Relaxed point defects in Bi4GeSe7 (P-3m1)

Each is one defect in a periodic cell, named by the atoms that it adds and removes. Nearby atoms may have rearranged, and its site needn't be the most stable one. Unless it was free, the lattice is the bulk crystal's, which may come from another functional.

One interstitial Ge atom (Bi28Ge8Se49, charge +4), loosely relaxed in r2SCAN+rVV10:
85
Lattice="8.2271 7.1249 0 10.2838 -3.5624 0 2.0568 3.5624 -22.8266" pbc="T T T"
Se 4.118 4.741 -21.367
Se 10.238 1.193 -21.253
Se 8.221 4.731 -21.346
Se 12.352 4.721 -21.339
Se 10.29 8.313 -21.342
Se 14.383 8.277 -21.262
Se 16.502 4.731 -21.246
Bi 4.069 2.282 -19.518
Bi 8.411 2.294 -19.473
Bi 12.3 2.423 -19.523
Bi 18.375 5.805 -19.474
Bi 6.286 5.921 -19.516
Bi 14.37 6.103 -19.48
Bi 10.299 5.921 -19.31
Se 10.33 3.52 -17.796
Se 8.213 7.062 -17.788
Se 12.345 7.129 -17.792
Se 16.452 7.091 -17.832
Se 12.43 0.055 -17.696
Se 14.419 3.406 -17.729
Se 6.026 3.561 -17.685
Ge 4.106 4.726 -16.894
Se 8.214 4.788 -14.855
Se 6.135 1.169 -14.835
Se 10.255 1.257 -14.842
Se 12.327 4.752 -14.848
Se 16.494 4.771 -14.847
Se 10.3 8.341 -14.849
Se 14.393 1.219 -14.583
Bi 8.16 2.381 -13.272
Bi 14.418 5.897 -13.268
Bi 10.279 5.95 -13.311
Bi 18.527 5.995 -13.274
Bi 4.107 2.191 -13.124
Bi 12.143 2.483 -13.121
Bi 6.351 6.054 -13.135
Se 8.223 0.003 -11.314
Se 12.337 0.003 -11.294
Se 6.161 3.573 -11.298
Se 10.249 3.582 -11.318
Se 14.39 3.557 -11.294
Se 12.337 7.1 -11.318
Se 8.243 7.152 -11.323
Bi 6.186 1.193 -9.382
Bi 10.275 1.169 -9.378
Bi 14.392 1.183 -9.39
Bi 16.436 4.762 -9.379
Bi 2.08 1.203 -9.308
Bi 12.345 4.718 -9.321
Bi 8.193 4.76 -9.318
Se 10.276 -1.195 -7.797
Se 12.333 2.348 -7.792
Se 4.12 2.36 -7.791
Se 8.216 2.363 -7.798
Se 6.158 5.925 -7.794
Se 10.279 5.918 -7.78
Se 14.394 5.926 -7.8
Se 4.112 0.024 -5.185
Se 8.23 0.023 -5.189
Se 12.348 0.026 -5.176
Se 6.17 3.587 -5.174
Se 10.285 3.594 -5.188
Se 14.401 3.589 -5.197
Se 8.229 7.153 -5.188
Bi 2.054 1.203 -3.657
Bi 6.16 1.198 -3.654
Bi 10.283 1.193 -3.651
Bi 12.346 4.749 -3.651
Bi 8.237 4.771 -3.655
Bi 16.439 4.766 -3.654
Bi 14.407 1.205 -3.634
Se 6.184 -1.205 -1.598
Se 10.298 -1.159 -1.606
Se 4.139 2.375 -1.604
Se 8.229 2.383 -1.605
Se 12.352 2.409 -1.606
Se 16.446 2.388 -1.593
Se 10.281 5.934 -1.582
Ge 14.41 3.557 -0.256
Ge 8.248 0.044 -0.164
Ge 6.176 3.534 -0.162
Ge 10.256 3.558 -0.164
Ge 12.202 -0.055 -0.126
Ge 4.158 0.116 -0.131
Ge 8.349 7.026 -0.127

One interstitial Ge atom (Bi28Ge8Se49, charge +2), relaxed in r2SCAN+rVV10:
85
Lattice="8.2271 7.1249 0 10.2838 -3.5624 0 2.0568 3.5624 -22.8266" pbc="T T T"
Se 4.095 4.698 -21.389
Se 8.27 4.72 -21.396
Se 16.455 4.778 -21.381
Se 10.287 1.178 -21.284
Se 12.324 4.734 -21.324
Se 10.311 8.313 -21.33
Se 14.409 8.297 -21.341
Bi 6.191 5.924 -19.734
Bi 4.059 2.349 -19.368
Bi 12.339 2.311 -19.402
Bi 8.294 2.368 -19.389
Bi 10.352 5.864 -19.395
Bi 14.434 5.991 -19.388
Bi 18.488 5.956 -19.392
Se 14.479 3.511 -17.889
Se 6.176 3.616 -17.861
Se 8.173 7.044 -17.884
Se 12.323 -0.046 -17.783
Se 10.325 3.513 -17.788
Se 12.348 7.085 -17.792
Se 16.466 7.125 -17.784
Ge 6.175 5.926 -16.358
Se 6.161 1.187 -14.856
Se 12.308 4.781 -14.852
Se 10.293 8.346 -14.858
Se 10.276 1.211 -14.84
Se 16.449 4.705 -14.765
Se 14.427 1.249 -14.749
Se 8.162 4.782 -14.747
Bi 4.12 2.355 -13.26
Bi 14.342 5.948 -13.263
Bi 10.293 5.981 -13.255
Bi 18.553 5.958 -13.257
Bi 8.199 2.313 -13.24
Bi 12.277 2.421 -13.237
Bi 6.153 5.943 -12.953
Se 12.332 7.125 -11.354
Se 8.208 -0.006 -11.323
Se 12.329 -0.011 -11.329
Se 6.163 3.525 -11.274
Se 10.277 3.571 -11.332
Se 14.357 3.581 -11.266
Se 8.246 7.15 -11.27
Bi 10.275 1.182 -9.396
Bi 2.058 1.203 -9.324
Bi 6.178 1.165 -9.324
Bi 14.381 1.178 -9.341
Bi 8.223 4.747 -9.341
Bi 12.311 4.744 -9.331
Bi 16.446 4.749 -9.341
Se 10.281 -1.189 -7.795
Se 8.228 2.347 -7.796
Se 4.119 2.36 -7.77
Se 12.315 2.355 -7.795
Se 6.159 5.911 -7.79
Se 10.265 5.928 -7.771
Se 14.382 5.904 -7.774
Se 8.227 0.028 -5.15
Se 10.289 3.584 -5.152
Se 14.401 3.588 -5.151
Se 8.228 7.154 -5.152
Se 4.119 0.024 -5.149
Se 12.345 0.025 -5.148
Se 6.175 3.582 -5.15
Bi 2.053 1.197 -3.6
Bi 6.172 1.195 -3.591
Bi 10.28 1.194 -3.598
Bi 14.4 1.195 -3.585
Bi 8.224 4.757 -3.602
Bi 12.348 4.755 -3.603
Bi 16.453 4.758 -3.585
Se 6.18 -1.184 -1.622
Se 10.3 -1.175 -1.625
Se 4.121 2.399 -1.609
Se 8.238 2.379 -1.612
Se 12.359 2.383 -1.612
Se 16.467 2.382 -1.629
Se 10.28 5.94 -1.606
Ge 4.111 -0.029 -0.111
Ge 8.292 0.01 -0.117
Ge 12.353 -0.003 -0.136
Ge 6.197 3.559 -0.131
Ge 10.284 3.571 -0.059
Ge 14.341 3.595 -0.135
Ge 8.248 7.049 -0.13

One interstitial Ge atom (Bi28Ge8Se49, charge +3, atomic moments summing to 0.7 μB), relaxed in r2SCAN+rVV10:
85
Lattice="8.2271 7.1249 0 10.2838 -3.5624 0 2.0568 3.5624 -22.8266" pbc="T T T"
Ge 12.328 7.131 -22.812
Se 4.087 4.71 -21.329
Se 8.263 4.717 -21.336
Se 12.321 4.739 -21.272
Se 16.459 4.771 -21.32
Se 10.307 8.305 -21.282
Se 14.395 8.287 -21.286
Se 10.281 1.186 -21.209
Bi 6.186 5.921 -19.72
Bi 12.331 2.29 -19.355
Bi 10.358 5.851 -19.352
Bi 18.481 5.965 -19.351
Bi 4.053 2.352 -19.337
Bi 8.295 2.38 -19.332
Bi 14.452 5.987 -19.339
Se 14.496 3.495 -17.832
Se 6.149 3.642 -17.807
Se 8.146 7.033 -17.836
Se 12.352 7.09 -17.764
Se 12.321 -0.051 -17.739
Se 10.323 3.514 -17.739
Se 16.469 7.125 -17.739
Ge 6.177 5.936 -16.362
Se 6.172 1.182 -14.922
Se 10.275 1.212 -14.893
Se 12.304 4.779 -14.925
Se 10.297 8.357 -14.928
Se 14.471 1.28 -14.833
Se 16.467 4.664 -14.845
Se 8.126 4.803 -14.823
Bi 8.197 2.313 -13.3
Bi 4.137 2.351 -13.338
Bi 12.272 2.436 -13.302
Bi 14.338 5.935 -13.34
Bi 10.297 6.001 -13.335
Bi 18.57 5.962 -13.312
Bi 6.156 5.947 -12.968
Se 12.337 7.129 -11.453
Se 8.213 0 -11.391
Se 12.332 -0.008 -11.398
Se 10.29 3.572 -11.402
Se 6.157 3.525 -11.342
Se 14.357 3.586 -11.331
Se 8.256 7.144 -11.333
Bi 10.28 1.184 -9.475
Bi 2.066 1.207 -9.385
Bi 6.184 1.159 -9.377
Bi 14.383 1.174 -9.386
Bi 8.23 4.738 -9.39
Bi 12.309 4.748 -9.386
Bi 16.448 4.753 -9.387
Se 10.296 -1.19 -7.856
Se 8.226 2.338 -7.853
Se 12.317 2.367 -7.855
Se 4.121 2.357 -7.822
Se 6.166 5.906 -7.84
Se 10.265 5.93 -7.829
Se 14.386 5.905 -7.825
Se 4.11 0.028 -5.117
Se 8.228 0.025 -5.116
Se 12.341 0.033 -5.115
Se 6.17 3.574 -5.115
Se 10.288 3.578 -5.124
Se 14.401 3.594 -5.116
Se 8.225 7.152 -5.122
Bi 2.052 1.199 -3.568
Bi 6.168 1.196 -3.557
Bi 10.275 1.194 -3.565
Bi 8.223 4.755 -3.571
Bi 12.346 4.757 -3.573
Bi 16.455 4.754 -3.558
Bi 14.394 1.193 -3.547
Se 6.172 -1.194 -1.557
Se 4.116 2.401 -1.562
Se 8.225 2.373 -1.556
Se 12.365 2.384 -1.56
Se 16.472 2.382 -1.564
Se 10.269 5.949 -1.55
Se 10.301 -1.171 -1.548
Ge 4.119 -0.049 -0.079
Ge 8.299 0.023 -0.064
Ge 12.351 -0.003 -0.101
Ge 6.201 3.557 -0.093
Ge 14.309 3.586 -0.095
Ge 8.257 7.042 -0.084

Se in place of one Bi atom (Bi27Ge7Se50, charge +1), loosely relaxed in r2SCAN+rVV10:
84
Lattice="8.2271 7.1249 0 10.2838 -3.5624 0 2.0568 3.5624 -22.8266" pbc="T T T"
Ge 12.351 0.027 -22.806
Ge 10.303 3.547 -22.798
Ge 6.183 3.588 -22.823
Ge 14.383 3.56 -22.806
Ge 8.225 7.13 -22.808
Se 10.35 1.206 -21.215
Se 8.198 4.737 -21.246
Se 12.339 4.671 -21.217
Se 4.063 4.781 -21.218
Se 16.469 4.752 -21.24
Se 10.293 8.279 -21.243
Se 14.396 8.297 -21.216
Bi 8.253 2.304 -19.329
Bi 4.151 2.413 -19.327
Se 12.342 2.357 -19.32
Bi 6.196 5.885 -19.32
Bi 14.343 5.926 -19.322
Bi 18.481 5.935 -19.323
Bi 10.322 5.951 -19.32
Se 10.539 3.377 -17.856
Se 14.144 3.378 -17.859
Se 12.341 0.252 -17.844
Se 6.221 3.526 -17.729
Se 8.237 7.097 -17.728
Se 12.325 7.14 -17.724
Se 16.431 7.06 -17.729
Se 16.419 4.749 -14.972
Se 8.259 4.753 -14.971
Se 10.282 8.373 -14.975
Se 6.171 1.207 -14.941
Se 10.275 1.208 -14.94
Se 14.405 1.208 -14.942
Se 12.338 4.776 -14.943
Bi 4.112 2.385 -13.368
Bi 8.224 2.38 -13.363
Bi 12.336 2.38 -13.368
Bi 6.174 5.938 -13.377
Bi 14.391 5.943 -13.366
Bi 18.497 5.943 -13.382
Bi 10.282 5.954 -13.381
Se 8.226 -0.001 -11.422
Se 12.328 -0.004 -11.434
Se 6.17 3.563 -11.421
Se 10.287 3.576 -11.433
Se 14.405 3.553 -11.432
Se 8.228 7.129 -11.429
Se 12.341 7.128 -11.423
Bi 2.06 1.183 -9.481
Bi 6.17 1.182 -9.477
Bi 10.284 1.182 -9.477
Bi 14.402 1.179 -9.476
Bi 8.228 4.746 -9.478
Bi 12.343 4.745 -9.474
Bi 16.458 4.744 -9.479
Se 10.282 -1.206 -7.901
Se 4.111 2.352 -7.897
Se 8.228 2.359 -7.9
Se 12.341 2.355 -7.9
Se 6.168 5.915 -7.898
Se 10.285 5.918 -7.899
Se 14.4 5.916 -7.898
Se 4.115 0.029 -5.08
Se 8.233 0.036 -5.076
Se 12.338 0.02 -5.081
Se 6.168 3.586 -5.082
Se 10.284 3.597 -5.083
Se 14.397 3.594 -5.084
Se 8.216 7.157 -5.08
Bi 2.053 1.202 -3.519
Bi 6.158 1.203 -3.51
Bi 10.276 1.203 -3.519
Bi 14.396 1.205 -3.519
Bi 8.224 4.758 -3.516
Bi 12.337 4.765 -3.505
Bi 16.447 4.761 -3.517
Se 6.156 -1.163 -1.505
Se 10.289 -1.171 -1.524
Se 4.106 2.38 -1.523
Se 8.244 2.387 -1.521
Se 12.372 2.398 -1.509
Se 16.452 2.393 -1.52
Se 10.282 5.923 -1.512
Ge 14.41 3.528 -0.003
Ge 10.251 3.561 -0.01

Bi in place of one Se atom (Bi29Ge7Se48, charge -1), relaxed in r2SCAN+rVV10:
84
Lattice="8.2271 7.1249 0 10.2838 -3.5624 0 2.0568 3.5624 -22.8266" pbc="T T T"
Ge 12.34 0.002 -22.804
Ge 6.172 3.557 -22.816
Ge 10.285 3.566 -22.816
Ge 14.394 3.564 -22.823
Ge 8.223 7.121 -22.817
Ge 12.343 7.127 -22.819
Ge 16.452 7.12 -22.819
Se 10.288 1.177 -21.273
Se 4.11 4.739 -21.271
Se 8.222 4.737 -21.273
Se 12.334 4.737 -21.272
Se 16.455 4.737 -21.269
Se 10.282 8.299 -21.27
Se 14.391 8.301 -21.272
Bi 4.12 2.36 -19.292
Bi 8.232 2.362 -19.292
Bi 12.347 2.362 -19.291
Bi 6.175 5.926 -19.288
Bi 10.289 5.922 -19.291
Bi 14.402 5.923 -19.292
Bi 18.517 5.925 -19.29
Se 12.347 -0.03 -17.725
Se 6.175 3.533 -17.725
Se 10.282 3.528 -17.725
Se 14.4 3.536 -17.72
Se 8.229 7.097 -17.723
Se 12.342 7.091 -17.724
Se 16.454 7.095 -17.725
Se 6.164 1.215 -14.957
Se 10.302 1.19 -14.968
Se 14.404 1.227 -14.966
Se 8.222 4.775 -14.963
Se 12.318 4.761 -14.964
Se 16.459 4.779 -14.96
Se 10.292 8.339 -14.958
Bi 4.106 2.375 -13.359
Bi 8.206 2.392 -13.37
Bi 12.336 2.381 -13.382
Bi 6.153 5.939 -13.384
Bi 10.297 5.928 -13.383
Bi 14.41 5.949 -13.358
Bi 18.513 5.966 -13.384
Se 8.178 -0.034 -11.506
Se 6.237 3.554 -11.502
Se 10.293 3.562 -11.454
Se 14.389 3.564 -11.457
Se 12.326 7.174 -11.501
Se 12.335 0.02 -11.442
Se 8.23 7.125 -11.434
Bi 2.061 1.193 -9.533
Bi 6.169 1.188 -9.544
Bi 8.233 4.742 -9.531
Bi 16.448 4.748 -9.535
Bi 10.308 1.199 -9.401
Bi 14.376 1.194 -9.398
Bi 12.339 4.72 -9.422
Se 10.273 -1.251 -7.93
Se 4.13 2.318 -7.923
Se 8.178 2.361 -7.922
Se 6.21 5.932 -7.923
Se 10.264 5.948 -7.929
Se 14.417 5.955 -7.933
Bi 12.338 2.364 -7.471
Se 4.109 0.022 -5.099
Se 8.233 0.031 -5.099
Se 12.337 0.002 -5.085
Se 6.162 3.595 -5.1
Se 10.255 3.604 -5.082
Se 14.426 3.608 -5.083
Se 8.225 7.153 -5.091
Bi 2.052 1.173 -3.507
Bi 6.164 1.198 -3.53
Bi 10.269 1.195 -3.512
Bi 14.398 1.194 -3.51
Bi 8.196 4.773 -3.508
Bi 12.338 4.769 -3.514
Bi 16.471 4.774 -3.506
Se 6.168 -1.175 -1.551
Se 10.298 -1.171 -1.541
Se 4.12 2.389 -1.549
Se 8.226 2.384 -1.55
Se 12.347 2.386 -1.546
Se 16.444 2.392 -1.543
Se 10.287 5.939 -1.545

Ge in place of one Se atom (Bi28Ge8Se48, charge -2), relaxed in r2SCAN+rVV10:
84
Lattice="8.2271 7.1249 0 10.2838 -3.5624 0 2.0568 3.5624 -22.8266" pbc="T T T"
Ge 12.34 0.002 -22.773
Ge 10.3 3.552 -22.819
Ge 8.252 7.163 -22.814
Se 8.226 4.746 -21.269
Se 16.446 4.735 -21.254
Se 14.397 8.297 -21.261
Se 10.35 1.208 -21.228
Se 4.103 4.677 -21.241
Se 12.326 4.737 -21.249
Se 10.208 8.328 -21.231
Bi 4.121 2.368 -19.353
Bi 12.34 2.354 -19.357
Bi 8.228 2.351 -19.333
Bi 6.166 5.938 -19.333
Bi 10.297 5.922 -19.332
Bi 14.403 5.925 -19.302
Bi 18.527 5.924 -19.342
Se 12.343 -0.038 -17.737
Se 6.168 3.522 -17.744
Se 10.285 3.528 -17.742
Se 14.428 3.544 -17.726
Se 8.216 7.091 -17.742
Se 12.329 7.075 -17.727
Se 16.43 7.125 -17.722
Se 6.163 1.209 -14.933
Se 10.284 1.208 -14.937
Se 14.398 1.211 -14.939
Se 8.224 4.771 -14.937
Se 12.339 4.769 -14.939
Se 16.457 4.777 -14.934
Se 10.279 8.332 -14.935
Bi 4.108 2.384 -13.362
Bi 8.224 2.379 -13.364
Bi 12.338 2.38 -13.362
Bi 6.168 5.945 -13.361
Bi 10.282 5.943 -13.364
Bi 14.394 5.943 -13.362
Bi 18.508 5.945 -13.359
Se 8.221 -0.001 -11.41
Se 12.343 -0.001 -11.41
Se 6.169 3.563 -11.412
Se 10.28 3.559 -11.412
Se 14.397 3.562 -11.409
Se 8.226 7.126 -11.407
Se 12.338 7.125 -11.409
Bi 2.058 1.182 -9.452
Bi 6.171 1.181 -9.45
Bi 10.283 1.182 -9.458
Bi 14.395 1.178 -9.458
Bi 8.231 4.743 -9.452
Bi 12.344 4.742 -9.457
Bi 16.453 4.741 -9.451
Se 10.282 -1.209 -7.88
Se 8.233 2.348 -7.883
Se 4.112 2.357 -7.879
Se 12.337 2.351 -7.884
Se 6.168 5.913 -7.882
Se 10.284 5.913 -7.881
Se 14.387 5.913 -7.882
Se 8.178 -0.004 -5.117
Se 12.327 0.044 -5.08
Se 4.089 0.08 -5.109
Se 6.222 3.574 -5.124
Se 10.291 3.601 -5.085
Se 14.384 3.586 -5.095
Se 8.217 7.155 -5.101
Bi 6.162 1.206 -3.594
Bi 2.077 1.192 -3.524
Bi 8.183 4.742 -3.54
Bi 16.437 4.803 -3.547
Bi 10.373 1.263 -3.418
Bi 14.284 1.261 -3.425
Bi 12.332 4.665 -3.424
Se 10.275 -1.164 -1.551
Se 4.085 2.386 -1.554
Ge 12.342 2.379 -1.556
Se 6.176 -1.18 -1.542
Se 8.233 2.405 -1.543
Se 16.447 2.377 -1.542
Se 10.305 5.948 -1.54
Ge 10.421 3.485 -0.157
Ge 14.261 3.49 -0.159
Ge 12.365 0.132 -0.147
Ge 4.091 -0.007 -0.002

Ge in place of one Se atom (Bi28Ge8Se48, charge -1, atomic moments summing to 0.6 μB), relaxed in r2SCAN+rVV10:
84
Lattice="8.2271 7.1249 0 10.2838 -3.5624 0 2.0568 3.5624 -22.8266" pbc="T T T"
Ge 12.331 0.002 -22.793
Ge 8.234 7.159 -22.818
Se 10.359 1.202 -21.252
Se 8.232 4.74 -21.271
Se 12.341 4.774 -21.298
Se 10.262 8.301 -21.277
Se 14.375 8.275 -21.295
Se 4.118 4.688 -21.248
Se 16.465 4.718 -21.244
Bi 18.52 5.925 -19.352
Bi 12.349 2.341 -19.348
Bi 4.138 2.365 -19.336
Bi 8.234 2.355 -19.336
Bi 6.169 5.934 -19.345
Bi 10.29 5.926 -19.319
Bi 14.422 5.916 -19.291
Se 12.362 -0.023 -17.757
Se 10.282 3.512 -17.759
Se 8.235 7.099 -17.756
Se 6.193 3.506 -17.748
Se 14.431 3.541 -17.735
Se 12.342 7.073 -17.733
Se 16.462 7.11 -17.735
Se 6.165 1.207 -14.934
Se 10.284 1.208 -14.936
Se 14.398 1.209 -14.936
Se 8.225 4.771 -14.938
Se 12.339 4.766 -14.938
Se 16.458 4.775 -14.935
Se 10.281 8.334 -14.936
Bi 4.109 2.382 -13.36
Bi 8.222 2.381 -13.362
Bi 12.337 2.379 -13.359
Bi 6.167 5.945 -13.359
Bi 10.281 5.942 -13.362
Bi 14.393 5.943 -13.36
Bi 18.507 5.944 -13.357
Se 8.222 -0.001 -11.408
Se 12.34 0.002 -11.406
Se 6.168 3.564 -11.41
Se 10.279 3.56 -11.41
Se 14.397 3.562 -11.408
Se 8.227 7.126 -11.408
Se 12.337 7.124 -11.41
Bi 2.057 1.183 -9.455
Bi 6.17 1.183 -9.457
Bi 10.283 1.181 -9.458
Bi 14.396 1.178 -9.458
Bi 8.23 4.743 -9.456
Bi 12.342 4.745 -9.461
Bi 16.454 4.742 -9.455
Se 10.281 -1.208 -7.878
Se 4.113 2.355 -7.879
Se 8.224 2.353 -7.879
Se 12.336 2.355 -7.885
Se 6.169 5.913 -7.882
Se 10.284 5.917 -7.882
Se 14.39 5.916 -7.885
Se 8.166 0.018 -5.092
Se 12.332 0.043 -5.096
Se 4.09 0.06 -5.089
Se 6.164 3.599 -5.071
Se 10.273 3.604 -5.086
Se 14.402 3.587 -5.104
Se 8.217 7.155 -5.088
Bi 2.073 1.184 -3.512
Bi 6.141 1.2 -3.549
Bi 10.366 1.252 -3.453
Bi 14.291 1.253 -3.492
Bi 12.336 4.664 -3.463
Bi 8.19 4.764 -3.504
Bi 16.446 4.798 -3.536
Se 10.304 5.95 -1.551
Se 6.168 -1.192 -1.537
Se 10.282 -1.157 -1.547
Se 4.075 2.395 -1.546
Se 8.242 2.404 -1.529
Ge 12.327 2.385 -1.507
Se 16.444 2.387 -1.54
Ge 12.306 0.104 -0.121
Ge 10.386 3.472 -0.077
Ge 14.258 3.541 -0.136
Ge 4.081 0.008 -0.011
Ge 8.233 -0.006 0.001

Ge in place of one Bi atom (Bi27Ge8Se49, charge +1), loosely relaxed in r2SCAN+rVV10:
84
Lattice="8.2271 7.1249 0 10.2838 -3.5624 0 2.0568 3.5624 -22.8266" pbc="T T T"
Ge 12.356 0.016 -22.82
Ge 6.139 3.604 -22.799
Ge 10.289 3.562 -22.81
Ge 8.224 7.132 -22.794
Ge 12.338 7.065 -22.781
Ge 16.502 7.154 -22.796
Se 10.338 1.213 -21.256
Se 8.206 4.737 -21.269
Se 12.334 4.684 -21.257
Se 4.075 4.764 -21.253
Se 16.467 4.766 -21.261
Se 10.298 8.29 -21.262
Se 14.393 8.298 -21.25
Ge 12.337 2.352 -19.367
Bi 8.264 2.333 -19.31
Bi 4.141 2.416 -19.322
Bi 6.183 5.921 -19.313
Bi 10.317 5.937 -19.317
Bi 14.367 5.924 -19.309
Bi 18.511 5.938 -19.294
Se 12.347 0.265 -17.916
Se 10.543 3.387 -17.927
Se 14.14 3.38 -17.946
Se 6.222 3.552 -17.733
Se 8.247 7.098 -17.721
Se 12.324 7.144 -17.731
Se 16.447 7.07 -17.72
Se 8.253 4.749 -14.959
Se 16.419 4.748 -14.969
Se 10.281 8.356 -14.957
Se 6.164 1.204 -14.936
Se 10.28 1.202 -14.947
Se 14.396 1.198 -14.943
Se 12.337 4.765 -14.943
Bi 4.108 2.378 -13.358
Bi 8.221 2.371 -13.361
Bi 12.336 2.376 -13.367
Bi 6.169 5.932 -13.38
Bi 10.279 5.943 -13.369
Bi 14.388 5.936 -13.36
Bi 18.497 5.938 -13.382
Se 8.224 -0.003 -11.417
Se 12.322 -0.011 -11.425
Se 14.403 3.549 -11.425
Se 6.169 3.557 -11.417
Se 10.286 3.568 -11.423
Se 8.225 7.123 -11.422
Se 12.343 7.122 -11.414
Bi 2.06 1.178 -9.473
Bi 6.174 1.179 -9.466
Bi 10.282 1.177 -9.468
Bi 14.399 1.176 -9.47
Bi 8.229 4.744 -9.474
Bi 12.342 4.741 -9.466
Bi 16.457 4.742 -9.47
Se 10.284 -1.213 -7.889
Se 4.112 2.349 -7.887
Se 8.229 2.36 -7.889
Se 12.337 2.35 -7.892
Se 6.165 5.915 -7.891
Se 10.283 5.913 -7.894
Se 14.399 5.912 -7.89
Se 4.123 -0.003 -5.069
Se 8.225 0.036 -5.091
Se 12.341 0.031 -5.079
Se 6.17 3.613 -5.066
Se 10.276 3.621 -5.061
Se 14.372 3.583 -5.075
Se 8.233 7.135 -5.078
Bi 2.051 1.189 -3.509
Bi 6.167 1.197 -3.526
Bi 10.27 1.201 -3.514
Bi 14.382 1.199 -3.507
Bi 8.22 4.77 -3.484
Bi 12.342 4.754 -3.479
Bi 16.442 4.764 -3.517
Se 6.193 -1.172 -1.533
Se 10.289 -1.181 -1.549
Se 4.104 2.38 -1.516
Se 8.25 2.387 -1.512
Se 12.344 2.377 -1.495
Se 16.438 2.429 -1.51
Se 10.28 5.957 -1.51
Ge 12.337 0.003 -0.005
